Relaxed point defects in Bi4As2S3 (P-3m1)

Each is one defect in a periodic cell, named by the atoms that it adds and removes. Nearby atoms may have rearranged, and its site needn't be the most stable one. Unless it was free, the lattice is the bulk crystal's, which may come from another functional.

One interstitial Zn atom (As14Bi28S21Zn, charge +2), relaxed in r2SCAN+rVV10:
64
Lattice="8.218 7.117 0 -2.0545 10.6755 0 0 0 16.2386" pbc="T T T"
S 0.007 0.028 0.028
S 2.089 3.549 0.026
S 0.008 7.116 0.019
S 4.12 7.096 0.033
S 2.038 10.639 0.049
S 6.153 10.67 0.016
S 4.125 14.218 0.023
Bi -0.016 2.345 1.796
Bi 2.06 5.937 1.782
Bi 6.168 5.95 1.78
Bi 0.068 9.516 1.783
Bi 4.111 9.491 1.785
Bi 2.036 13.102 1.78
Bi 6.169 13.059 1.755
As 4.151 4.749 3.403
As 0.011 4.77 3.44
As 2.072 8.276 3.416
As 6.174 8.305 3.412
As 0.021 11.866 3.385
As 4.159 11.859 3.421
As 6.17 15.379 3.433
Bi -0.005 0.024 5.273
Bi 2.113 3.637 5.271
Bi 0.051 7.002 5.348
Bi 2.105 10.66 5.275
Bi 6.055 10.758 5.324
Bi 4.268 14.361 5.325
Bi 4.143 7.147 5.436
S 0.183 2.294 6.753
S 2.097 5.905 6.768
S 6.234 5.966 6.761
S 4.122 9.513 6.76
S 0.038 9.652 6.77
S 1.939 12.95 6.777
S 6.19 13.047 6.751
Zn 0.039 11.878 7.615
S -0.002 4.777 9.439
S 4.083 4.766 9.44
S 2.057 8.317 9.439
S 6.142 8.289 9.442
S 4.105 11.846 9.445
S 6.125 15.423 9.439
S -0.023 11.877 9.839
Bi 4.099 7.139 10.811
Bi -0.018 7.177 10.779
Bi 6.198 10.692 10.781
Bi 4.081 14.218 10.792
Bi 2.06 3.747 10.909
Bi 8.056 7.049 10.916
Bi 2.189 10.616 10.922
As -0.012 2.377 12.822
As 6.136 5.918 12.847
As 0.002 9.488 12.821
As 4.138 9.492 12.841
As 2.056 13.061 12.814
As 6.16 13.06 12.806
As 2.035 5.965 12.853
Bi -0.005 4.76 14.42
Bi 2.078 8.358 14.447
Bi 0.012 11.878 14.377
Bi 4.143 11.903 14.413
Bi 6.193 15.423 14.42
Bi 4.088 4.748 14.455
Bi 6.213 8.305 14.453

One interstitial Zn atom (As14Bi28S21Zn), relaxed in r2SCAN+rVV10:
64
Lattice="8.218 7.117 0 -2.0545 10.6755 0 0 0 16.2386" pbc="T T T"
S 2.102 10.669 0.035
Bi 0.027 9.462 1.696
Bi 0.05 2.329 1.833
Bi 2.105 5.933 1.77
Bi 6.226 5.932 1.82
Bi 4.159 9.486 1.83
Bi 2.102 13.003 1.787
Bi 6.242 13.039 1.795
As 0.059 4.717 3.398
As 4.176 4.771 3.384
As 2.072 8.28 3.383
As 6.25 8.271 3.428
As 4.186 11.844 3.385
As 0.027 11.861 3.434
As 6.206 15.443 3.429
Zn -1.02 10.123 4.931
Bi 2.183 3.507 5.365
Bi 4.005 7.04 5.413
Bi 0.114 7.054 5.436
Bi 4.129 14.237 5.37
Bi 2.236 10.643 5.454
Bi 6.244 10.871 5.47
Bi 7.214 7.733 6.118
S 0.246 9.397 6.727
S 2.08 5.893 6.809
S 4.187 9.507 6.778
S 2.134 12.996 6.778
S 6.197 13.153 6.823
S 0.193 2.9 6.943
S 5.767 5.589 6.94
S 6.188 8.287 9.442
S -0.009 11.854 9.432
S 4.109 11.875 9.439
S 6.156 15.449 9.434
S 4.044 4.715 9.5
S -0.009 4.833 9.503
S 2.058 8.303 9.451
Bi 2.05 3.537 10.839
Bi 4.11 7.113 10.817
Bi 0.024 7.158 10.849
Bi -2.043 10.653 10.826
Bi 2.053 10.684 10.804
Bi 6.173 10.708 10.791
Bi 4.114 14.239 10.806
As -0.007 2.384 12.817
As 2.064 5.939 12.796
As 6.177 5.943 12.794
As 0.015 9.518 12.806
As 4.126 9.494 12.784
As 6.173 13.047 12.798
As 2.071 13.064 12.785
Bi 0.037 4.734 14.406
Bi 4.147 4.742 14.44
Bi 2.109 8.303 14.393
Bi 6.185 8.314 14.405
Bi 0.037 11.891 14.393
Bi 4.157 11.874 14.418
Bi 6.189 15.435 14.396
S 2.118 3.543 16.2
S 4.112 7.107 16.2
S 0.025 7.153 16.234
S -1.993 10.664 16.215
S 6.164 10.696 16.217
S 4.124 14.22 16.197

One interstitial Zn atom (As14Bi28S21Zn, charge +1, atomic moments summing to 0.7 μB), relaxed in r2SCAN+rVV10:
64
Lattice="8.218 7.117 0 -2.0545 10.6755 0 0 0 16.2386" pbc="T T T"
S 2.085 3.536 0.014
S 0.028 7.155 0.002
S -2.012 10.666 0.001
S 2.102 10.665 0.042
S 6.174 10.711 0
S 4.115 14.241 0.016
Bi 0.008 9.472 1.64
Bi 0.026 2.338 1.846
Bi 2.1 5.949 1.79
Bi 6.208 5.946 1.838
Bi 4.088 9.509 1.834
Bi 6.237 13.014 1.775
Bi 2.112 13.06 1.754
As 0.066 4.724 3.411
As 4.156 4.76 3.418
As 2.036 8.313 3.41
As 0.048 11.89 3.431
As 4.169 11.88 3.395
As 6.19 15.413 3.427
As 6.198 8.299 3.472
Zn -0.762 9.978 4.718
Bi 2.158 3.499 5.396
Bi 3.976 7.071 5.412
Bi 6.22 10.87 5.422
Bi 4.112 14.259 5.408
Bi 0.089 6.996 5.495
Bi 2.283 10.658 5.481
Bi 7.435 7.594 5.957
S 0.226 9.408 6.722
S 4.25 9.478 6.801
S 2.131 13.02 6.814
S 0.083 2.81 6.942
S 2.084 5.873 6.852
S 6.177 13.122 6.852
S 5.81 5.718 6.953
S 2.057 8.312 9.443
S 6.18 8.29 9.438
S -0.021 11.853 9.432
S 4.101 11.872 9.437
S 6.158 15.448 9.431
S 4.061 4.721 9.484
S -0.004 4.816 9.487
Bi 2.044 3.544 10.826
Bi 4.108 7.107 10.802
Bi 0.023 7.159 10.829
Bi -2.047 10.661 10.818
Bi 2.054 10.688 10.796
Bi 6.175 10.692 10.777
Bi 4.116 14.237 10.798
As -0.01 2.389 12.817
As 2.063 5.939 12.798
As 6.161 5.945 12.807
As 0.009 9.513 12.811
As 4.129 9.506 12.794
As 2.065 13.069 12.794
As 6.176 13.053 12.801
Bi 0.03 4.738 14.404
Bi 4.141 4.757 14.43
Bi 2.11 8.302 14.388
Bi 6.175 8.313 14.406
Bi 0.028 11.895 14.387
Bi 4.158 11.878 14.402
Bi 6.189 15.438 14.387
S 4.11 7.124 16.227
